Relaxed surfaces of MgCd2As6O18 (R-3m)

Miller indices refer to the conventional cell with roughly a = 8.3 Å, c = 14.2 Å. A slab's termination, or an adsorbate's site, needn't be the most stable one. Unless it was free, the lattice is the bulk crystal's, which may come from another functional.

A (11-23) slab (24 As, 8 Cd, 4 Mg and 72 O atoms), relaxed in r2SCAN+rVV10:
108
Lattice="6.7713 0 0 -1.6232 13.5151 0 0 0 25.995" pbc="T T F"
O 5.141 10.441 7.228
O 2.035 13.142 7.235
O 5.36 4.122 7.268
O 3.426 5.93 7.27
O 0.311 8.63 7.253
O 1.622 1.317 7.43
O 0.014 6.097 7.88
As -0.112 10.275 7.918
O 1.744 10.603 7.866
As 3.218 1.231 7.955
O 5.124 1.543 7.957
As 4.944 5.754 7.965
Cd 1.789 4.645 8.187
Cd 3.521 9.149 8.184
Mg 0.169 0.138 8.404
O 3.3 2.954 8.532
O -0.044 12.003 8.549
O 5.007 7.479 8.574
As 5.131 3.175 8.745
As 1.803 12.204 8.736
As 0.052 7.706 8.757
O 0.155 3.179 9.144
O 1.858 7.668 9.139
O 3.615 12.186 9.132
O 3.133 0.375 9.49
O 4.838 4.925 9.519
O -0.244 9.421 9.461
O 0.337 0.82 10.323
O 2.074 5.32 10.328
O 3.793 9.822 10.347
O 1.737 11.527 10.445
O 5.051 2.551 10.47
O -0.018 7.009 10.474
As 0.052 2.568 10.859
As 1.788 7.043 10.851
As 3.503 11.548 10.864
O 5.289 11.845 11.133
O 1.836 2.839 11.152
O 3.597 7.291 11.17
Cd 3.471 1.284 11.511
Mg 5.174 5.771 11.47
Cd 0.142 10.293 11.503
O -0.04 4.22 11.669
O 1.72 8.671 11.672
O 3.415 13.182 11.679
As 1.778 4.484 11.924
As 3.503 8.967 11.936
As -1.579 13.471 11.939
O 3.588 4.487 12.321
O 5.279 8.942 12.332
O 0.2 13.448 12.346
O 6.517 1.686 12.442
O 1.47 6.195 12.444
O 3.221 10.712 12.491
O 5.452 6.619 13.504
O 3.779 2.13 13.554
O 1.702 3.883 13.649
O 0.431 11.136 13.551
O 3.394 8.389 13.663
O 5.085 12.844 13.674
As 3.48 3.86 14.056
As 5.17 8.364 14.059
As 0.124 12.847 14.071
O 5.258 4.149 14.317
O 0.182 8.66 14.323
O 1.942 13.111 14.326
Cd 0.054 2.532 14.484
Cd 1.759 7.038 14.492
Mg 3.499 11.56 14.525
O 1.689 0.977 14.843
O 5.076 10.04 14.825
O 3.384 5.486 14.862
As 3.473 1.248 15.136
As 5.17 5.783 15.131
As 0.114 10.288 15.144
O 5.246 1.265 15.526
O 0.165 5.804 15.55
O 1.92 10.322 15.521
O 4.88 7.509 15.648
O 3.188 2.996 15.672
O -0.173 12.011 15.667
O 0.392 3.441 16.505
O 2.146 7.91 16.534
O 3.835 12.406 16.476
O 3.37 0.637 16.851
O 5.059 5.145 16.863
O 0.044 9.663 16.856
As 1.849 9.625 17.238
As 5.165 0.641 17.25
As 0.099 5.127 17.259
O 1.946 5.328 17.446
O 3.666 9.852 17.421
O 0.225 0.862 17.463
Mg 3.356 3.678 17.591
Cd 5.152 8.182 17.811
Cd 0.113 12.686 17.808
O 5.173 2.273 18.038
As 0.308 2.585 18.04
As 3.729 11.577 18.03
O 0.158 6.728 18.129
As 2.013 7.056 18.077
O 1.888 11.234 18.115
O 1.903 2.499 18.565
O 1.591 8.701 18.742
O 5.247 11.401 18.725
O 3.313 13.209 18.727
O -0.133 4.189 18.76
O 3.532 6.89 18.767

A (10-12) slab (42 As, 14 Cd, 7 Mg and 126 O atoms), relaxed in r2SCAN+rVV10:
189
Lattice="8.3499 0 0 0 20.314 0 0 0 25.154" pbc="T T F"
O 4.175 17.907 6.804
O 4.175 4.058 7.049
O 4.175 10.594 6.958
O 1.688 12.856 7.232
O 6.662 12.856 7.232
O 1.693 6.258 7.315
O 6.656 6.258 7.315
O 1.724 17.256 7.296
O 6.626 17.256 7.296
O 1.693 10.142 7.438
O 6.657 10.142 7.438
O 1.62 19.941 7.385
O 6.73 19.941 7.385
O 1.701 3.588 7.495
O 6.649 3.588 7.495
Cd 4.175 1.796 7.61
Cd 4.175 8.39 7.619
As 2.721 11.612 7.616
As 5.629 11.612 7.616
As 2.761 18.746 7.617
As 5.589 18.746 7.617
As 2.75 5.053 7.757
As 5.6 5.053 7.757
O 4.175 12.739 7.782
O 4.175 6.214 7.922
O 4.175 19.933 7.944
Mg 4.175 14.623 8.137
Cd 0 13.334 8.746
O 0 15.667 8.668
Mg 0 20.155 8.661
Cd 0 6.503 8.824
O 0 2.017 8.885
O 0 8.715 8.901
O 2.607 15.404 8.959
O 5.742 15.404 8.959
As 1.396 16.817 8.989
As 6.953 16.817 8.989
O 2.62 1.859 9.152
O 5.73 1.859 9.152
As 1.388 3.179 9.213
As 6.962 3.179 9.213
O 2.608 8.5 9.18
O 5.742 8.5 9.18
As 1.381 9.854 9.211
As 6.969 9.854 9.211
O 2.639 11.231 9.345
O 5.711 11.231 9.345
O 0 17.991 9.293
O 2.669 18.153 9.289
O 5.681 18.153 9.289
O 0 11.04 9.415
O 0 4.343 9.493
O 2.694 4.583 9.463
O 5.656 4.583 9.463
O 4.175 13.923 10.35
O 4.175 0.389 10.671
O 4.175 6.982 10.736
O 1.546 13.693 10.682
O 6.803 13.693 10.682
O 1.552 0.161 10.795
O 6.798 0.161 10.795
As 2.748 15.062 10.783
As 5.602 15.062 10.783
O 1.539 16.409 10.804
O 6.81 16.409 10.804
As 2.77 1.503 10.939
As 5.58 1.503 10.939
O 1.538 6.837 10.877
O 6.812 6.837 10.877
Cd 4.175 11.619 10.93
Cd 4.175 18.451 10.922
O 1.539 2.858 10.999
O 6.811 2.858 10.999
Mg 4.175 4.834 11.045
As 2.767 8.16 10.962
As 5.583 8.16 10.962
O 1.509 9.542 11.017
O 6.841 9.542 11.017
O 4.175 16.176 11.062
O 4.175 2.696 11.223
O 4.175 9.31 11.222
O 0 12.144 12.215
O 0 18.946 12.242
O 0 5.363 12.401
O 2.581 11.967 12.407
O 5.769 11.967 12.407
As 1.374 13.332 12.482
As 6.976 13.332 12.482
Cd 0 16.736 12.474
O 2.578 18.697 12.45
O 5.772 18.697 12.45
O 2.655 5.17 12.589
O 5.695 5.17 12.589
Mg 0 9.925 12.577
O 2.655 14.679 12.565
O 5.695 14.679 12.565
As 1.375 20.082 12.577
As 6.975 20.082 12.577
O 2.578 1.153 12.704
O 5.772 1.153 12.704
Cd 0 3.113 12.68
As 1.374 6.518 12.672
As 6.976 6.518 12.672
O 2.581 7.883 12.747
O 5.769 7.883 12.747
O 0 14.487 12.753
O 0 0.904 12.912
O 0 7.705 12.939
O 4.175 10.54 13.932
O 4.175 17.153 13.931
O 4.175 3.674 14.092
O 1.509 10.307 14.137
O 6.841 10.307 14.137
Mg 4.175 15.015 14.109
Cd 4.175 1.399 14.232
Cd 4.175 8.23 14.224
As 2.767 11.69 14.192
As 5.583 11.69 14.192
O 1.539 16.992 14.155
O 6.811 16.992 14.155
As 2.77 18.347 14.215
As 5.58 18.347 14.215
O 1.538 13.012 14.277
O 6.812 13.012 14.277
O 1.539 3.44 14.35
O 6.81 3.44 14.35
As 2.748 4.788 14.371
As 5.602 4.788 14.371
O 4.175 12.867 14.418
O 1.552 19.688 14.358
O 6.798 19.688 14.358
O 1.546 6.156 14.472
O 6.803 6.156 14.472
O 4.175 19.46 14.483
O 4.175 5.926 14.804
O 0 8.809 15.739
O 2.694 15.267 15.691
O 5.656 15.267 15.691
O 0 15.507 15.661
O 2.639 8.619 15.809
O 5.711 8.619 15.809
O 2.669 1.696 15.865
O 5.681 1.696 15.865
O 0 1.858 15.861
As 1.381 9.995 15.943
As 6.969 9.995 15.943
As 1.388 16.67 15.941
As 6.962 16.67 15.941
O 2.608 11.349 15.974
O 5.742 11.349 15.974
O 2.62 17.991 16.002
O 5.73 17.991 16.002
As 1.396 3.032 16.165
As 6.953 3.032 16.165
O 2.607 4.445 16.195
O 5.742 4.445 16.195
O 0 11.134 16.253
Cd 0 13.347 16.33
O 0 17.832 16.269
Cd 0 6.515 16.408
O 0 4.183 16.486
Mg 0 20.009 16.493
Mg 4.175 5.226 17.017
O 4.175 13.636 17.232
O 4.175 20.23 17.21
O 4.175 7.11 17.372
As 2.75 14.796 17.397
As 5.6 14.796 17.397
As 2.761 1.104 17.537
As 5.589 1.104 17.537
As 2.721 8.238 17.538
As 5.629 8.238 17.538
Cd 4.175 11.459 17.534
Cd 4.175 18.054 17.544
O 1.693 9.707 17.716
O 6.657 9.707 17.716
O 1.701 16.261 17.659
O 6.649 16.261 17.659
O 1.693 13.592 17.839
O 6.656 13.592 17.839
O 1.62 20.223 17.769
O 6.73 20.223 17.769
O 1.724 2.593 17.858
O 6.626 2.593 17.858
O 1.688 6.993 17.922
O 6.662 6.993 17.922
O 4.175 15.791 18.105
O 4.175 9.255 18.196
O 4.175 1.942 18.35

A (01-12) slab (18 As, 6 Cd, 3 Mg and 54 O atoms), relaxed in r2SCAN+rVV10 with the first 41 atoms held:
81
Lattice="6.7713 0 0 0 8.3499 0 0 0 30.2051" pbc="T T F"
O 3.405 2.606 11.397
O 3.405 5.744 11.397
As 5.188 2.778 11.718
Cd 1.806 4.175 11.727
As 5.188 5.572 11.718
O 0.2 2.603 12.063
O 0.2 5.747 12.063
O 0.433 0 12.268
O 4.912 4.175 12.859
O 5.1 1.523 13.073
O 5.1 6.827 13.073
Mg 3.525 0 13.417
As 0.139 1.382 13.417
As 0.139 6.968 13.417
O 1.95 1.523 13.761
O 1.95 6.827 13.761
O 2.138 4.175 13.975
O 6.617 0 14.566
O 0.079 2.603 14.771
O 0.079 5.747 14.771
As 1.862 2.778 15.116
Cd 5.244 4.175 15.107
As 1.862 5.572 15.116
O 3.645 2.606 15.437
O 3.645 5.744 15.437
O 3.828 0 15.614
O 1.598 4.175 16.299
O 1.781 1.569 16.475
O 1.781 6.78 16.475
Cd 0.183 0 16.805
As 3.565 1.397 16.796
As 3.565 6.953 16.796
O 5.348 1.572 17.141
O 5.348 6.778 17.141
O 5.581 4.175 17.346
O 3.289 0 17.937
O 3.476 2.652 18.151
O 3.476 5.698 18.151
As 5.288 2.793 18.495
Mg 1.902 4.175 18.495
As 5.288 5.556 18.495
O 2.079 4.175 7.257
O 0.1 2.559 7.963
O 0.1 5.791 7.963
As 1.694 2.85 8.433
As 1.694 5.5 8.433
Mg 5.677 4.175 8.508
O 3.49 2.58 8.624
O 3.49 5.77 8.624
O 3.797 0 8.902
O 1.441 4.175 9.612
O 1.682 1.508 9.693
O 1.682 6.842 9.693
Cd 0.049 0 9.997
As 3.481 1.363 10.015
As 3.481 6.987 10.015
O 5.278 1.602 10.328
O 5.278 6.748 10.328
O 5.467 4.175 10.541
O 3.254 0 11.249
O 0.315 2.648 18.874
O 0.315 5.702 18.874
O 0.465 0 19.036
O 5.001 4.175 19.65
O 5.197 1.601 19.877
O 5.197 6.749 19.877
Cd 3.662 0 20.239
As 0.208 1.37 20.228
As 0.208 6.98 20.228
O 2.013 1.495 20.517
O 2.242 4.175 20.501
O 2.013 6.855 20.517
O 6.651 0 21.345
O 0.239 2.583 21.625
O 0.239 5.767 21.625
As 2.064 2.85 21.726
As 2.064 5.5 21.726
Cd 5.11 4.175 21.889
O 3.613 2.453 22.25
O 3.613 5.897 22.25
O 1.728 4.175 22.901

A (10-14) slab (24 As, 8 Cd, 4 Mg and 72 O atoms), relaxed in r2SCAN+rVV10 with the first 48 atoms held:
108
Lattice="8.3499 0 0 0 10.7504 0 0 0 28.2435" pbc="T T F"
Cd 0 2.105 11.458
As 2.778 7.471 11.459
As 5.572 7.471 11.459
O 0 4.338 11.882
O 2.652 4.074 11.989
O 5.698 4.074 11.989
O 1.523 8.721 11.987
O 6.827 8.721 11.987
O 4.175 8.458 12.094
As 1.397 5.325 12.517
As 6.953 5.325 12.517
Cd 4.175 10.69 12.517
O 4.175 2.165 12.933
O 2.606 6.582 13.038
O 5.744 6.582 13.038
O 1.572 1.896 13.086
O 6.778 1.896 13.086
O 0 6.355 13.153
As 2.793 3.155 13.587
As 5.556 3.155 13.587
Mg 0 8.53 13.587
O 0 10.705 14.021
O 1.572 4.414 14.088
O 6.778 4.414 14.088
O 2.606 10.478 14.136
O 5.744 10.478 14.136
O 4.175 4.144 14.241
As 1.397 0.985 14.657
As 6.953 0.985 14.657
Cd 4.175 6.37 14.657
O 4.175 8.603 15.08
O 2.652 2.236 15.185
O 5.698 2.236 15.185
O 1.523 8.339 15.187
O 6.827 8.339 15.187
O 0 1.972 15.292
Cd 0 4.205 15.716
As 2.778 9.59 15.715
As 5.572 9.59 15.715
O 0 6.43 16.132
O 1.569 0.097 16.237
O 6.78 0.097 16.237
O 2.603 6.161 16.284
O 5.747 6.161 16.284
O 4.175 10.62 16.352
Mg 4.175 2.045 16.785
As 1.382 7.42 16.785
As 6.968 7.42 16.785
O 0 2.65 7.497
O 2.424 2.004 7.702
O 5.926 2.004 7.702
Mg 0 0.698 7.93
O 4.175 0.117 8.531
As 1.475 3.356 8.483
As 6.875 3.356 8.483
O 2.595 4.56 8.671
O 5.755 4.56 8.671
O 1.537 10.546 8.723
O 6.813 10.546 8.723
O 0 4.382 8.994
As 2.82 1.045 9.209
As 5.53 1.045 9.209
Cd 0 6.484 9.456
O 0 8.631 9.632
O 4.175 2.137 9.859
O 1.497 2.269 9.866
O 6.853 2.269 9.866
O 2.584 8.334 9.87
O 5.766 8.334 9.87
Mg 4.175 4.381 10.189
As 1.425 9.593 10.353
As 6.925 9.593 10.353
O 2.629 0.146 10.804
O 5.721 0.146 10.804
O 4.175 6.43 10.831
O 1.578 6.197 10.944
O 6.771 6.197 10.944
O 0 10.598 10.932
O 4.175 4.265 17.332
O 2.592 8.701 17.279
O 5.758 8.701 17.279
O 1.543 4.011 17.431
O 6.807 4.011 17.431
O 0 8.417 17.43
As 2.747 5.307 17.902
As 5.603 5.307 17.902
Cd 0 10.528 18.082
O 2.73 1.88 18.311
O 5.62 1.88 18.311
O 0 2.049 18.343
O 1.591 6.578 18.385
O 6.759 6.578 18.385
O 4.175 6.269 18.6
Cd 4.175 8.421 18.775
As 1.362 3.112 19.009
As 6.988 3.112 19.009
O 4.175 10.548 19.097
O 2.573 4.409 19.529
O 5.777 4.409 19.529
As 2.738 0.786 19.706
As 5.612 0.786 19.706
O 0 4.012 19.711
O 1.662 10.287 19.71
O 6.688 10.287 19.71
O 1.779 2.138 20.484
O 6.571 2.138 20.484
Cd 4.175 3.49 20.587
O 4.175 1.335 20.807
